Relaxed structures: amorphous Ti75Ta15Al10 oxide

A learned potential made each cell by melting and quenching, and DFT then relaxed it at 0 K.

A cell of the glass, with its volume free (Al3O67Ta5Ti25), relaxed in r2SCAN+rVV10:
100
Lattice="10.3541 0 0 0 10.3541 0 0 0 10.3541" pbc="T T T"
O 7.174 0.375 0.089
O 10.105 7.632 0.134
Ti 3.776 0.409 0.216
Ti 6.749 2.437 0.195
O 4.762 6.401 0.372
O 5.01 9.27 0.368
O 8.569 2.37 0.549
O 6.562 4.279 0.595
Ti 3.359 5.119 0.619
O 4.926 1.81 0.674
Ta 8.961 0.532 0.866
Ti 1.237 7.235 1.159
Ti 4.154 7.942 1.322
Ti 8.664 7.27 1.595
O 3.112 9.626 1.618
O 2.823 1.549 1.771
Ti 1.217 2.722 1.753
O 0.333 0.905 1.927
O 7.068 6.373 1.891
O 8.664 9.135 1.85
O 2.243 4.178 2.016
O 4.537 4.27 1.965
O 2.883 6.513 2.042
O 10.176 6.105 2.229
O 1.035 8.595 2.284
Ti 4.422 2.35 2.51
O 6.435 2.649 2.487
Ti 6.552 4.672 2.558
O 10.037 3.28 2.826
Ti 1.791 10.248 2.775
O 8.429 0.994 2.891
O 4.914 8.134 2.924
O 4.958 0.893 3.468
Ti 3.382 5.002 3.53
Ti 9.907 4.959 3.655
O 8.643 7.536 3.706
O 1.5 1.855 3.815
O 8.022 4.666 3.842
Ti 8.58 9.377 3.905
Ti 6.806 1.438 4.021
Ti 9.943 1.617 3.976
O 5.484 5.074 3.96
O 6.756 9.717 4.124
O 3.583 3.204 4.224
O 0.214 10.111 4.243
O 1.506 4.702 4.313
O 2.849 9.665 4.304
Ta 4.828 9.315 4.425
O 3.239 6.273 4.798
O 6.457 2.731 5.087
O 8.52 0.922 5.193
Ti 2.098 2.853 5.386
Al 6.678 4.547 5.367
O 10.022 5.791 5.407
O 10.328 2.849 5.458
O 1.216 7.825 5.601
O 4.957 7.988 5.663
Ti 1.754 5.98 5.812
O 6.94 6.402 5.824
Ti 8.628 7.034 5.791
O 8.775 8.869 5.765
Ti 1.405 9.541 5.771
O 5.003 0.233 6.005
O 2.266 1.151 6.118
O 5.22 4.727 6.487
O 8 4.156 6.562
Al 8.777 0.077 6.815
O 1.935 4.324 6.776
Ti 5.286 6.678 6.955
Ta 9.467 3.256 7.149
O 2.776 9.268 7.225
O 0.215 10.191 7.156
Ta 3.831 0.695 7.334
O 4.002 2.561 7.321
O 3.418 6.437 7.329
O 8.764 1.682 7.723
O 8.776 7.002 7.671
O 7.542 9.727 7.844
O 0.898 2.429 7.997
Ti 5.073 3.874 8.11
O 1.064 7.067 8.074
O 5.241 8.033 8.271
O 10.163 4.621 8.426
Ti 2.667 7.75 8.353
Al 0.798 0.771 8.595
O 6.039 5.585 8.563
O 4.962 0.35 8.843
O 6.364 2.813 8.821
Ti 1.608 3.963 8.874
Ti 9.802 6.436 8.968
O 2.5 0.617 9.183
Ta 6.405 9.277 9.195
O 3.587 4.143 9.349
O 10.078 0.15 9.813
O 1.653 5.486 10.18
Ti 6.741 6.013 10.181
O 2.575 7.947 10.22
O 7.271 7.902 10.211
O 1.164 2.914 10.347
O 8.58 5.776 10.271

A cell of the glass, with its volume free (Al3O67Ta5Ti25), relaxed in r2SCAN+rVV10:
100
Lattice="10.5366 0 0 0 10.5366 0 0 0 10.5366" pbc="T T T"
O 5.338 0.102 0.088
O 9.623 1.459 0.06
Al 3.448 3.628 0.088
O 1.971 2.54 0.268
Ti 6.658 4.575 0.297
O 8.027 6.141 0.299
O 5.646 8.133 0.366
O 10.185 4.082 0.539
Ti 9.877 5.881 0.512
O 4.975 4.156 0.892
O 0.857 6.891 0.994
O 8.016 10.199 0.98
O 7.709 3.586 1.395
Ti 6.265 9.413 1.563
O 3.678 6.618 1.677
Ta 9.657 0.476 1.803
O 2.742 4.269 1.842
O 3.804 1.797 1.999
Ti 9.265 3.47 2.242
O 6.306 5.729 2.22
O 0.605 9.949 2.238
O 0.327 2.152 2.279
O 4.411 9.35 2.286
O 9.263 5.537 2.365
Ti 2.164 2.568 2.5
Ti 4.554 5.207 2.478
Ti 2.028 6.55 2.468
O 7.214 8.284 2.607
O 8.553 1.724 2.824
Ti 7.762 6.613 2.916
O 6.246 0.353 3.031
Ta 4.246 0.411 3.236
O 2.022 8.099 3.497
O 9.075 10.029 3.546
O 9.749 7.527 3.747
O 2.383 0.909 3.837
O 0.97 5.573 3.786
Ti 0.202 9.004 3.805
O 3.416 5.997 3.949
O 9.404 3.807 4.09
Ti 7.682 0.585 4.23
O 2.333 3.399 4.203
O 5.111 4.2 4.196
Ti 9.989 5.736 4.639
O 7.845 6.012 4.645
Ti 3.72 7.901 4.622
O 5.458 7.351 4.784
O 4.732 1.487 4.866
O 4.228 9.672 4.881
O 7.371 2.277 5.083
Ti 3.128 4.715 5.35
Ti 2.523 1.887 5.474
Ti 5.634 3.093 5.524
O 0.663 9.451 5.564
O 9.209 0.861 5.717
Ti 9.445 2.823 5.674
O 6.788 10.357 5.803
O 0.721 2.002 5.939
Ti 6.361 6.199 5.896
O 10.076 4.493 6.218
O 2.868 7.725 6.185
O 3.756 3.196 6.274
O 10.502 6.866 6.256
Ti 4.776 0.161 6.437
O 4.498 5.655 6.521
O 6.609 4.333 6.557
O 2.984 0.576 6.655
O 2.02 5.164 6.688
Al 1.203 8.078 6.694
Ti 0.238 0.267 6.982
Ti 7.739 0.907 7.077
O 5.798 1.711 7.216
O 7.123 7.104 7.173
O 8.502 2.665 7.387
Ti 0.058 5.555 7.723
O 9.206 10.298 7.798
Ta 3.336 6.084 7.999
O 0.964 9.254 8.01
Al 7.409 3.982 8.107
O 8.768 5.157 8.231
O 4.856 10.135 8.222
O 1.581 6.928 8.306
O 0.754 1.335 8.432
O 4.346 7.553 8.609
O 0.643 4.118 8.705
O 7.344 0.664 8.903
Ti 7.838 6.711 8.913
O 6.467 5.436 9.101
Ti 5.56 1.47 9.217
O 9.971 6.868 9.349
O 7.763 8.51 9.339
O 3.3 4.933 9.414
O 6.74 3.083 9.527
O 4.152 2.382 9.552
Ti 8.567 10.02 9.646
Ti 0.931 8.339 9.697
Ta 0.45 2.58 9.773
Ta 4.421 9.048 9.806
O 2.607 8.94 10.285
O 10.269 9.46 10.358

A cell of the glass, with its volume free (Al3O65Ta5Ti24), relaxed in r2SCAN+rVV10:
97
Lattice="10.3657 0 0 0 10.3657 0 0 0 10.3657" pbc="T T T"
O 7.065 1.961 0.413
Ti 1.056 4.146 0.371
O 7.482 5.416 0.442
O 0.5 7.861 0.42
O 2.848 3.731 0.567
O 7.971 10.02 0.642
O 5.284 10.184 0.719
O 6.16 7.548 0.778
Ti 5.283 1.581 0.956
Ti 8.031 3.457 1.165
O 1.937 0.39 1.289
O 9.857 4.097 1.473
O 4.713 5.025 1.613
O 2.672 7.788 1.869
O 9.911 9.592 1.897
Ta 6.403 6.029 2.007
O 1.718 4.992 2.244
O 3.881 2.156 2.331
Al 3.35 4.03 2.291
O 6.961 4.156 2.432
Ti 0.922 8.406 2.379
O 8.808 2.146 2.464
Ti 8.391 0.246 2.57
O 6.283 1.268 2.689
O 8.015 6.581 2.845
Ti 2.366 1.028 2.987
Al 10.083 3.246 3.052
O 7.28 9.277 3.063
O 1.136 2.244 3.239
Ti 3.62 8.17 3.312
O 5.378 7.153 3.388
O 0.328 7.089 3.515
O 1.94 9.525 3.47
O 4.693 9.633 3.622
O 3.149 4.412 4.043
Ti 1.51 5.571 3.985
Ti 5.28 1.058 4.148
O 9.23 0.17 4.228
O 10.231 4.625 4.177
Ti 8.85 6.197 4.43
Ti 6.376 8.513 4.387
O 2.767 7.147 4.577
O 3.281 1.054 4.654
O 5.378 2.901 4.786
O 7.668 4.965 4.984
O 7.868 7.708 5.188
O 6.334 0.103 5.414
O 8.095 2.278 5.419
Al 4.027 3.909 5.44
Ti 6.906 3.524 5.764
Ti 9.015 0.695 5.911
O 1.658 5.613 6.111
O 9.772 6.58 6.131
O 5.365 8.256 6.062
Ti 2.321 0.763 6.246
O 5.006 5.172 6.204
O 2.036 9.366 6.204
O 0.403 1.215 6.334
Ti 2.201 7.529 6.412
O 3.205 2.746 6.454
O 8.676 9.483 6.831
Ti 8.633 7.692 7.102
Ti 5.224 6.684 7.202
Ti 5.622 9.921 7.178
O 4.039 0.36 7.252
O 5.759 2.282 7.325
O 0.049 3.741 7.428
O 7.124 6.667 7.363
Ti 0.421 5.508 7.517
O 7.353 3.955 7.557
O 3.465 7.166 7.565
O 8.704 1.578 7.91
O 0.985 7.452 7.915
O 2.023 1.455 8.114
Ti 0.082 2.129 8.162
Ta 4.036 2.399 8.209
O 3.366 4.155 8.491
O 9.195 6.133 8.459
O 5.547 8.489 8.494
O 6.529 0.341 8.692
Ti 7.15 2.237 8.753
Ta 7.561 5.312 8.878
O 5.599 5.712 8.927
O 8.247 8.341 9.239
O 0.126 0.001 9.373
O 1.053 5.397 9.42
O 2.636 9.063 9.47
O 8.371 3.578 9.592
Ti 1.9 7.338 9.587
O 5.338 3.108 9.695
Ta 2.031 0.386 9.825
O 3.732 1.35 9.883
O 0.691 2.512 9.921
Ti 4.208 4.863 9.961
O 3.326 6.427 10.124
Ta 6.487 9.054 10.066
Ti 9.516 9.176 10.331

A cell of the glass, with its volume free (Al3O67Ta5Ti25), relaxed in r2SCAN+rVV10:
100
Lattice="10.4687 0 0 0 10.4687 0 0 0 10.4687" pbc="T T T"
O 3.474 3.626 0.006
O 4.218 8.785 0.113
O 5.811 4.938 0.328
Ti 0.906 1.194 0.445
Ti 3.449 7.031 0.371
O 1.673 7.54 0.448
Ta 5.399 3.15 0.458
O 4.398 1.065 0.599
O 0.426 4.902 0.609
O 1.601 9.983 0.731
O 9.825 8.488 0.818
O 9.433 0.977 0.884
Al 9.967 6.533 0.972
O 7.189 9.946 0.966
Ti 5.827 8.762 1.342
O 8.48 5.76 1.438
Ti 1.718 4.192 1.639
Ti 6.768 6.021 1.553
O 1.543 2.302 1.657
O 7.006 3.053 1.686
O 2.977 5.632 1.689
O 4.862 7.03 1.734
Ti 8.822 9.88 1.713
Al 1.068 8.533 1.963
O 4.603 3.048 2.293
Ti 4.291 1.05 2.387
O 0.209 6.954 2.556
O 7.052 7.777 2.574
O 4.849 9.649 2.599
O 2.562 8.073 2.99
O 0.039 9.625 2.968
O 2.767 0.404 3.104
O 1.084 4.511 3.225
O 6.387 5.241 3.219
Ti 3.643 6.58 3.203
O 5.816 1.315 3.424
Ti 6.362 3.276 3.369
O 8.224 10.332 3.491
Ti 10.33 5.771 3.944
Al 1.725 1.222 4.282
Ti 3.519 9.324 4.318
O 7.608 2.264 4.422
Ti 6.951 7.254 4.423
O 4.779 7.642 4.358
O 10.454 1.477 4.485
O 9.293 4.269 4.455
O 2.697 2.597 4.608
O 3.355 5.481 4.612
Ti 9.815 10.233 4.573
O 8.733 6.826 4.83
Ta 6.68 0.371 4.88
O 1.806 10.04 5.04
O 4.762 10.275 5.128
O 5.33 3.588 5.227
O 6.935 8.904 5.153
O 0.704 6.393 5.347
Ti 9.008 2.921 5.491
Ti 3.598 3.838 5.486
O 6.183 6.144 5.796
O 8.492 0.406 5.947
O 3.016 8.213 6.018
O 10.148 9.062 6.1
Ti 4.459 6.945 6.225
O 6.181 1.347 6.504
Ti 9.789 6.952 6.515
O 7.715 3.661 6.669
O 10.376 2.831 6.81
Ti 1.601 9.154 6.802
Ti 6.256 4.549 7.018
O 4.12 5.216 7.007
O 1.342 0.53 7.165
O 2.941 2.977 7.21
O 9.671 5.426 7.439
Ti 8.754 9.787 7.546
O 8.376 7.902 7.553
O 0.767 7.616 7.694
O 5.134 7.763 7.65
Ta 1.26 2.207 7.893
Ta 6.215 0.947 8.296
O 6.8 5.73 8.284
O 6.92 9.655 8.305
O 8.303 1.2 8.371
O 4.469 0.313 8.51
O 5.223 3.402 8.533
Ti 6.734 7.51 8.564
O 1.47 4.24 8.687
Ta 3.442 4.318 8.701
O 2.229 9.16 8.705
O 10.007 9.727 8.86
Ti 10.138 4.853 9.105
O 3.511 6.128 9.32
Ti 0.567 8.317 9.444
O 2.229 1.363 9.537
O 0.011 2.193 9.467
O 8.652 3.891 9.616
O 9.98 6.652 9.641
Ti 3.296 10.264 9.796
Ti 8.601 2.124 9.926
O 6.633 1.902 9.978
O 6.638 7.518 10.382

A cell of the glass, with its volume free (Al4O64Ta4Ti24), relaxed in r2SCAN+rVV10:
96
Lattice="10.4287 0 0 0 10.4287 0 0 0 10.4287" pbc="T T T"
Ta 9.499 9.493 0.037
O 8.631 7.88 0.297
Ta 2.127 2.882 0.442
Ti 4.682 7.494 0.622
Al 9.808 3.996 0.692
O 6.283 3.368 0.808
O 8.611 0.4 0.882
O 2.757 4.748 1.119
O 5.229 5.837 1.133
O 0.631 9.691 1.336
O 3.365 10.406 1.274
Ti 7.387 1.763 1.442
Ti 1.663 6.128 1.42
O 5.582 8.817 1.373
O 0.505 2.842 1.596
Ti 4.789 4.16 1.574
O 10.147 5.496 1.643
O 3.025 7.364 1.803
O 8.622 3.203 1.925
Ti 8.867 6.867 1.855
O 3.125 2.523 2.091
O 5.976 1.002 2.232
Ti 4.733 10.11 2.429
O 9.538 8.172 2.909
O 7.637 6.644 3.03
O 8.406 1.121 3.134
O 5.178 4.092 3.27
Ti 0.296 9.703 3.321
Ta 9.778 2.626 3.443
O 1.516 6.271 3.412
O 0.724 1.086 3.608
Al 2.842 7.622 3.565
O 4.406 8.621 3.612
Ti 2.519 2.023 3.761
O 3.737 0.572 3.873
O 1.67 8.902 3.925
O 1.157 3.466 4.026
O 9.334 4.253 4.358
O 6.836 9.221 4.378
Ti 8.269 7.818 4.536
Ti 0.585 5.232 4.592
Ti 7.478 0.602 4.696
O 5.992 1.654 4.917
Al 5.285 3.463 4.91
O 3.673 6.861 4.929
O 9.401 9.647 4.859
O 3.627 2.754 4.988
O 8.892 2.015 5.23
O 9.741 6.594 5.169
O 6.599 6.738 5.158
Ti 5.281 8.095 5.152
O 6.829 4.072 5.6
Ti 4.246 0.924 5.79
O 2.457 0.771 6.063
O 1.692 5.299 6.061
Ti 8.503 3.452 6.331
O 4.598 4.663 6.278
O 4.697 9.531 6.277
O 8.194 8.078 6.491
O 7.647 0.23 6.555
Ti 3.341 6.069 6.577
Ti 6.403 5.602 6.657
Ti 9.37 9.711 6.767
Al 9.393 6.783 6.935
O 10.207 3.693 6.982
O 5.072 7.142 6.99
O 8.147 5.452 7.169
O 0.11 0.609 7.29
O 4.73 2.011 7.282
O 0.037 8.268 7.263
O 2.719 7.692 7.48
Ti 1.802 1.011 7.73
O 7.696 2.588 7.766
O 2.226 2.831 7.783
Ti 1.095 4.4 7.947
Ti 4.117 3.552 8.14
O 0.187 6.073 8.102
Ti 7.173 0.667 8.324
O 2.961 5.144 8.252
Ta 4.44 8.691 8.254
O 5.817 4.488 8.474
O 3.042 10.241 8.514
Ti 1.242 7.601 8.609
O 5.751 10.049 8.614
O 8.627 9.985 8.766
Ti 7.092 3.541 9.438
O 5.45 7.538 9.374
O 0.702 9.256 9.367
O 0.794 3.962 9.844
O 1.639 1.278 9.931
O 7.145 1.657 9.92
O 3.858 3.088 9.938
O 8.55 4.358 9.941
O 3.258 8.375 9.892
O 1.167 6.87 10.314
Ti 2.237 9.946 10.407

A cell of the glass, with its volume free (Al3O65Ta5Ti24), relaxed in r2SCAN+rVV10:
97
Lattice="10.4212 0 0 0 10.4212 0 0 0 10.4212" pbc="T T T"
Ti 9.566 6.161 0.035
Ti 5.242 3.652 0.337
Ti 3.749 0.663 0.415
Ta 1.652 3.607 0.396
O 3.302 2.591 0.575
O 9.932 10.006 0.618
O 8.692 1.919 0.729
O 7.913 5.96 0.747
O 5.866 7.692 0.844
Ti 7.019 1.333 1.028
O 1.63 8.035 1.024
O 2.238 5.248 1.104
O 5.069 5.126 1.339
Ti 10.256 1.322 1.468
O 10.081 6.745 1.796
O 5.95 2.649 1.911
O 4.058 0.225 2.092
O 1.006 2.829 2.107
Ti 10.404 8.808 2.107
Ti 5.411 6.764 2.241
Ti 1.882 6.555 2.323
O 6.829 0.231 2.507
O 8.96 4.174 2.549
Al 8.629 5.91 2.567
O 0.837 10.38 2.613
O 3.512 6.942 2.876
O 8.809 8.925 2.958
O 9.103 1.445 3.066
O 7.003 6.3 3.115
Al 5.357 2.99 3.544
O 3.671 3.512 3.497
O 5.425 8.361 3.505
Ti 5.123 10.125 3.498
O 0.944 8.001 3.631
O 1.326 5.254 3.704
Ti 8.597 3.088 3.843
Ti 8.27 10.355 3.969
Ta 1.95 3.373 4.118
O 6.796 3.813 4.219
O 9.199 6.068 4.324
O 5.315 1.436 4.426
O 1.873 1.483 4.398
O 3.447 9.523 4.42
Ti 1.67 10.141 4.465
O 5.066 6.016 4.774
Ti 3.951 7.62 4.862
Ti 6.778 5.724 4.97
O 9.873 10.223 4.989
O 9.974 3.187 5.111
Ta 0.422 6.59 5.093
O 6.814 9.893 5.12
O 7.937 1.649 5.257
O 2.405 7.071 5.434
O 2.33 3.638 5.902
O 7.335 7.308 5.909
Ti 6.207 1.519 6.176
O 10.109 7.823 6.292
O 1.6 9.84 6.287
O 4.879 8.01 6.528
Ti 9.202 2.302 6.61
O 4.932 2.784 6.576
O 6.959 4.843 6.624
O 0.6 5.399 6.575
Ti 6.787 8.749 6.669
Ti 10.251 9.566 6.665
O 5.692 0.166 7.316
O 3.908 5.453 7.274
O 10.276 1.12 7.461
O 7.425 2.39 7.493
Ta 3.497 3.555 7.514
O 8.402 9.562 7.552
O 9.436 3.641 7.872
Ti 4.698 6.849 8.022
O 2.725 1.749 8.071
Ta 7.514 4.305 8.311
Ti 0.302 5.062 8.272
O 6.307 8.324 8.614
O 0.407 9.393 8.639
Ti 1.337 0.882 8.724
O 8.804 5.727 8.681
O 1.838 4.099 8.804
O 6.148 5.881 8.92
O 3.28 7.526 8.987
O 4.47 3.755 9.108
Ti 5.855 10.171 9.116
O 0.641 6.77 9.227
Ti 8.992 9.525 9.396
Ti 1.784 8.242 9.636
O 8.593 7.926 9.939
O 6.933 3.573 9.984
Al 6.933 7.101 9.996
O 4.478 9.592 9.995
O 2.211 10.244 10.003
O 0.708 1.912 10.14
O 7.464 10.377 10.067
O 5.453 1.388 10.195
O 10.34 4.508 10.379
